Relaxed point defects in TiTa3C4 (Pm-3m)

Each is one defect in a periodic cell, named by the atoms that it adds and removes. Nearby atoms may have rearranged, and its site needn't be the most stable one. Unless it was free, the lattice is the bulk crystal's, which may come from another functional.

V in place of one Ta atom (C36Ta26Ti9V, net moment 0.7 μB), relaxed in r2SCAN:
72
Lattice="0 -4.4331 -8.8663 -8.8663 0 4.4331 -4.4331 8.8663 0" pbc="T T T"
Ta -4.449 -2.208 -6.653
Ta -4.441 2.206 -6.657
Ta -6.62 4.46 -6.651
C -4.429 -4.431 -6.647
C -2.191 -2.216 -6.648
C -4.423 0.006 -6.645
Ta -2.186 -0.025 -6.649
C -6.646 2.225 -6.643
C -4.429 4.453 -6.648
Ta -2.184 -2.217 -4.458
Ti -4.43 4.453 -4.453
Ti -8.863 -4.409 -4.408
C -8.864 -2.214 -4.414
Ta -6.675 -2.212 -4.406
C -4.43 -2.215 -4.432
C -11.073 0.002 -4.431
Ti -8.863 -0.016 -4.411
C -6.65 0.002 -4.429
Ti -4.43 -0.01 -4.43
C -2.209 0.001 -4.433
Ta -11.08 2.216 -4.419
C -8.866 2.221 -4.433
Ta -6.646 2.219 -4.432
C -4.426 2.216 -4.431
C -11.084 4.436 -4.431
Ti -8.863 4.447 -4.434
C -6.643 4.436 -4.435
V -8.863 -2.214 -2.215
C -6.669 -2.213 -2.216
C -8.864 -0.017 -2.216
Ta -6.672 -0.023 -2.212
C -4.43 0.001 -2.216
Ta -2.2 0.001 -2.212
C -11.079 2.218 -2.215
Ta -8.851 2.231 -2.207
C -6.646 2.212 -2.221
Ta -4.442 2.221 -2.205
C -2.214 2.215 -2.214
C -8.87 4.431 -2.219
Ta -6.637 4.442 -2.212
C -4.424 4.433 -2.217
Ta -11.107 4.462 -2.215
Ta -8.843 6.645 -2.211
Ta -4.443 6.643 -2.205
C -6.65 6.656 -2.223
C -8.862 -2.215 -0.018
Ti -8.863 -0.021 -0.023
C -6.651 -0.001 0.001
Ti -4.429 0.002 0.001
C -2.209 0.005 0.002
Ta -11.079 2.221 -0.011
C -8.868 2.217 0.006
Ta -6.653 2.223 -0.007
C -4.424 2.215 0.003
Ta -2.187 2.222 0.025
C -11.086 4.435 0.001
Ti -8.867 4.446 -0.006
C -6.646 4.435 0.001
Ti -4.426 4.425 0.009
Ta -11.106 6.648 -0.023
Ta -6.639 6.648 0.01
C -8.868 6.655 0
C -4.425 6.653 -0.004
C -8.863 0.002 2.218
Ta -6.659 0.003 2.215
Ta -8.849 2.227 2.207
C -6.642 2.214 2.226
Ta -11.079 4.435 2.218
C -8.868 4.437 2.219
Ta -6.655 4.428 2.215
Ta -8.851 6.649 2.208
C -11.079 6.655 2.216

V in place of one C atom (C35Ta27Ti9V, net moment 0.4 μB), relaxed in r2SCAN:
72
Lattice="0 -4.4331 -8.8663 -8.8663 0 4.4331 -4.4331 8.8663 0" pbc="T T T"
C -2.231 0.015 -8.846
C -2.234 -2.223 -6.656
C -4.441 -0.022 -6.659
C -6.649 2.218 -6.675
Ta -4.447 2.199 -6.671
Ta -6.606 4.411 -6.715
Ta -4.463 -2.25 -6.644
Ta -2.229 0.011 -6.636
C -4.465 4.426 -6.636
Ta -6.836 -1.92 -4.563
Ti -8.502 4.281 -4.601
C -8.846 2.182 -4.46
C -4.497 -2.29 -4.442
C -8.926 -2.192 -4.448
Ta -2.186 -2.203 -4.442
C -0.005 -2.217 -4.432
Ti -4.436 -0.014 -4.432
C -2.231 -0.026 -4.431
Ti -8.927 0.054 -4.445
C -6.658 0.095 -4.45
Ta -2.221 2.139 -4.386
Ta -11.089 2.183 -4.43
Ta -6.602 2.173 -4.449
C -4.428 2.192 -4.416
C -6.525 4.432 -4.445
Ti -4.467 4.44 -4.363
V -10.297 4.948 -3.915
C -6.66 -2.31 -2.303
C -8.934 4.426 -2.288
Ta -8.862 -2.22 -2.241
Ta -4.446 -2.206 -2.213
C -8.882 -0.002 -2.217
Ta -6.663 0.005 -2.214
C -4.44 -0.011 -2.221
Ta -2.22 -0.025 -2.214
C -11.104 2.179 -2.183
Ta -8.88 2.227 -2.241
C -6.66 2.216 -2.219
Ta -4.45 2.18 -2.2
C -2.239 2.217 -2.2
Ta -6.629 4.43 -2.213
C -4.442 4.427 -2.196
C -6.656 6.634 -2.228
Ta -4.422 6.684 -2.189
Ta -11.257 4.3 -1.912
Ti -8.878 -0.019 0.002
C -6.657 -0.003 0
Ti -4.435 -0.015 -0.015
C -2.203 0.007 -0.017
Ti -0.031 -0.002 -0.014
C -8.879 2.208 -0.015
Ta -6.674 2.207 0.002
C -4.452 2.215 0.001
Ta -2.228 2.222 -0.001
Ti -8.871 4.441 0.004
C -6.67 4.428 -0.027
Ti -4.447 4.44 -0.009
C -8.873 6.643 -0.022
Ta -11.1 6.652 0.011
Ta -6.645 6.651 -0.021
C -4.427 6.656 -0.002
C -11.084 4.414 0.115
Ta -6.648 4.479 2.149
C -8.866 0.008 2.218
Ta -6.657 -0.009 2.158
C -4.411 -0.014 2.155
Ta -8.889 2.202 2.208
C -6.677 2.243 2.174
C -8.887 4.435 2.197
Ta -11.103 4.453 2.223
Ta -8.867 6.643 2.178
C -11.079 6.661 2.226

Cr in place of one Ti atom (C36CrTa27Ti8, net moment 2.3 μB), relaxed in r2SCAN:
72
Lattice="0 -4.4331 -8.8663 -8.8663 0 4.4331 -4.4331 8.8663 0" pbc="T T T"
C -2.216 -2.217 -6.651
C -4.433 0.001 -6.652
Ta -2.218 -0.002 -6.653
C -6.649 2.217 -6.652
Ta -4.429 2.22 -6.655
Ta -6.642 4.433 -6.656
C -4.433 4.433 -6.666
Ta -4.431 -2.22 -6.648
C -8.866 -2.233 -4.433
Ta -6.653 -2.222 -4.437
C -4.435 -2.219 -4.433
Ta -2.213 -2.215 -4.435
C 0 -2.217 -4.433
Ti -8.862 0.025 -4.423
C -6.651 -0.002 -4.434
Ti -4.438 0.005 -4.428
C -2.214 0 -4.432
Ta -11.089 2.224 -4.433
C -8.868 2.218 -4.434
Ta -6.645 2.217 -4.438
C -4.432 2.218 -4.435
Ta -2.217 2.217 -4.433
C -11.099 4.433 -4.433
Ti -8.841 4.423 -4.429
C -6.649 4.434 -4.435
Ti -4.443 4.429 -4.408
Ta -8.866 -2.223 -2.224
C -6.65 -2.218 -2.217
Ta -4.433 -2.217 -2.217
C -8.867 -0.002 -2.218
Ta -6.65 -0.005 -2.222
C -4.431 -0.001 -2.215
Ta -2.211 -0.004 -2.213
C -11.085 2.217 -2.217
Ta -8.872 2.222 -2.217
C -6.65 2.217 -2.217
Ta -4.428 2.212 -2.216
C -2.215 2.216 -2.216
Ta -11.088 4.437 -2.22
C -8.868 4.434 -2.218
Ta -6.649 4.438 -2.212
C -4.433 4.435 -2.215
C -6.649 6.652 -2.216
Ta -4.433 6.656 -2.209
Ti -8.856 0.004 -0.025
C -6.651 -0.001 0.002
Ti -4.458 0.01 -0.004
C -2.2 0 0
Cr 0 0 0
C -8.867 2.215 0.002
Ta -6.655 2.216 0.005
C -4.431 2.215 0.001
Ta -2.211 2.209 0
C -11.085 4.433 -0.001
Ti -8.861 4.428 -0.005
C -6.649 4.435 0.001
Ti -4.438 4.408 -0.01
C -2.217 4.433 0
Ta -11.086 6.648 0.002
C -8.865 6.652 0
Ta -6.646 6.655 0.004
C -4.433 6.666 0
C -8.866 0 2.233
Ta -6.657 0 2.223
C -4.433 0 2.217
Ta -8.871 2.213 2.222
C -6.65 2.216 2.218
Ta -11.081 4.435 2.22
C -8.866 4.432 2.219
Ta -6.65 4.433 2.217
C -11.084 6.651 2.217
Ta -8.868 6.653 2.215

Cr in place of one Ta atom (C36CrTa26Ti9, net moment 2.2 μB), relaxed in r2SCAN:
72
Lattice="0 -4.4331 -8.8663 -8.8663 0 4.4331 -4.4331 8.8663 0" pbc="T T T"
Ta -4.465 -2.206 -6.652
Ta -2.191 -0.021 -6.65
Ta -4.436 2.185 -6.662
C -4.431 -4.428 -6.649
C -2.184 -2.218 -6.649
C -4.427 -0.002 -6.647
C -6.647 2.222 -6.646
Ta -6.631 4.45 -6.646
C -4.434 4.454 -6.649
Ta -2.192 -2.218 -4.453
Ti -4.428 4.448 -4.45
Ti -8.866 -4.414 -4.412
C -8.867 -2.217 -4.412
Ta -6.675 -2.215 -4.413
C -4.433 -2.217 -4.433
C -11.076 -0.001 -4.433
Ti -8.872 -0.014 -4.416
C -6.653 0 -4.431
Ti -4.431 -0.011 -4.431
C -2.213 -0.001 -4.433
Ta -11.076 2.218 -4.426
C -8.867 2.218 -4.432
Ta -6.65 2.217 -4.433
C -4.433 2.215 -4.434
Ta -2.223 2.216 -4.44
C -11.086 4.434 -4.433
Ti -8.868 4.444 -4.435
C -6.646 4.433 -4.435
Cr -8.866 -2.217 -2.217
C -6.682 -2.215 -2.217
C -8.866 -0.021 -2.217
Ta -6.669 -0.017 -2.22
C -4.435 -0.005 -2.217
Ta -2.21 0.004 -2.217
C -11.083 2.217 -2.217
Ta -8.863 2.248 -2.204
C -6.652 2.212 -2.22
Ta -4.439 2.218 -2.206
C -2.213 2.215 -2.214
C -8.873 4.435 -2.22
Ta -6.639 4.433 -2.22
C -4.43 4.433 -2.218
Ta -11.109 4.454 -2.216
Ta -8.834 6.639 -2.214
Ta -4.446 6.644 -2.189
C -6.646 6.652 -2.223
C -8.866 -2.216 -0.022
Ti -8.866 -0.019 -0.021
C -6.653 -0.002 -0.001
Ti -4.433 0 0
C -2.213 0.002 0.001
C -8.869 2.214 0.001
Ta -6.65 2.213 -0.007
C -4.428 2.213 0.004
Ta -2.196 2.213 0.017
C -11.09 4.434 0
Ti -8.879 4.444 -0.006
C -6.65 4.433 0
Ti -4.42 4.422 0.006
Ta -11.104 6.654 -0.017
C -8.871 6.653 -0.004
Ta -6.649 6.653 0.007
C -4.431 6.653 -0.001
C -8.866 0 2.217
Ta -6.656 -0.004 2.217
Ta -8.853 2.222 2.189
C -6.653 2.214 2.223
Ta -11.083 4.433 2.217
C -8.87 4.433 2.218
Ta -6.66 4.433 2.22
Ta -8.86 6.649 2.206
C -11.087 6.651 2.214

Cr in place of one C atom (C35CrTa27Ti9), relaxed in r2SCAN:
72
Lattice="0 -4.4331 -8.8663 -8.8663 0 4.4331 -4.4331 8.8663 0" pbc="T T T"
C -2.227 0.024 -8.844
C -2.232 -2.225 -6.659
C -4.44 -0.022 -6.66
C -6.649 2.219 -6.678
Ta -4.445 2.196 -6.671
Ta -6.602 4.41 -6.709
Ta -4.461 -2.244 -6.648
Ta -2.226 0.008 -6.633
C -4.462 4.423 -6.631
Ta -6.828 -1.93 -4.581
Ti -8.538 4.274 -4.608
C -8.841 2.181 -4.46
Ta -6.601 2.176 -4.453
C -4.505 -2.304 -4.444
C -8.923 -2.189 -4.449
Ta -2.189 -2.21 -4.443
C -0.006 -2.218 -4.432
Ti -4.438 -0.013 -4.437
C -2.23 -0.029 -4.431
Ti -8.928 0.057 -4.443
C -6.658 0.094 -4.448
Ta -2.223 2.136 -4.381
Ta -11.077 2.21 -4.425
C -4.426 2.191 -4.415
C -6.534 4.433 -4.444
Ti -4.468 4.439 -4.364
Cr -10.34 4.989 -3.875
C -6.66 -2.309 -2.303
C -8.941 4.423 -2.304
Ta -8.853 -2.222 -2.24
Ta -4.457 -2.219 -2.227
C -8.879 -0.007 -2.216
Ta -6.66 0.006 -2.216
C -4.44 -0.014 -2.223
Ta -2.223 -0.025 -2.221
C -11.101 2.172 -2.182
Ta -8.874 2.222 -2.235
C -6.658 2.215 -2.221
Ta -4.45 2.181 -2.202
C -2.237 2.217 -2.197
Ta -6.631 4.428 -2.221
C -4.442 4.429 -2.196
C -6.656 6.632 -2.227
Ta -4.418 6.688 -2.187
Ta -11.25 4.282 -1.922
Ti -8.876 -0.02 0.005
C -6.653 -0.004 0.006
Ti -4.432 -0.017 -0.012
C -2.203 0.007 -0.018
Ti -0.034 -0.001 -0.011
C -8.878 2.207 -0.016
Ta -6.67 2.206 0.002
C -4.449 2.215 -0.003
Ta -2.225 2.222 -0.001
Ti -8.875 4.44 0.006
C -6.67 4.428 -0.03
Ti -4.443 4.444 -0.009
C -8.873 6.641 -0.026
Ta -6.648 6.649 -0.022
Ta -11.099 6.651 0.015
C -4.424 6.659 -0.001
C -11.083 4.416 0.116
Ta -6.649 4.483 2.146
C -8.865 0.009 2.22
Ta -6.647 -0.003 2.183
C -4.407 -0.014 2.153
Ta -8.887 2.2 2.204
C -6.675 2.245 2.167
C -8.886 4.435 2.194
Ta -11.104 4.455 2.227
Ta -8.87 6.643 2.181
C -11.078 6.664 2.23
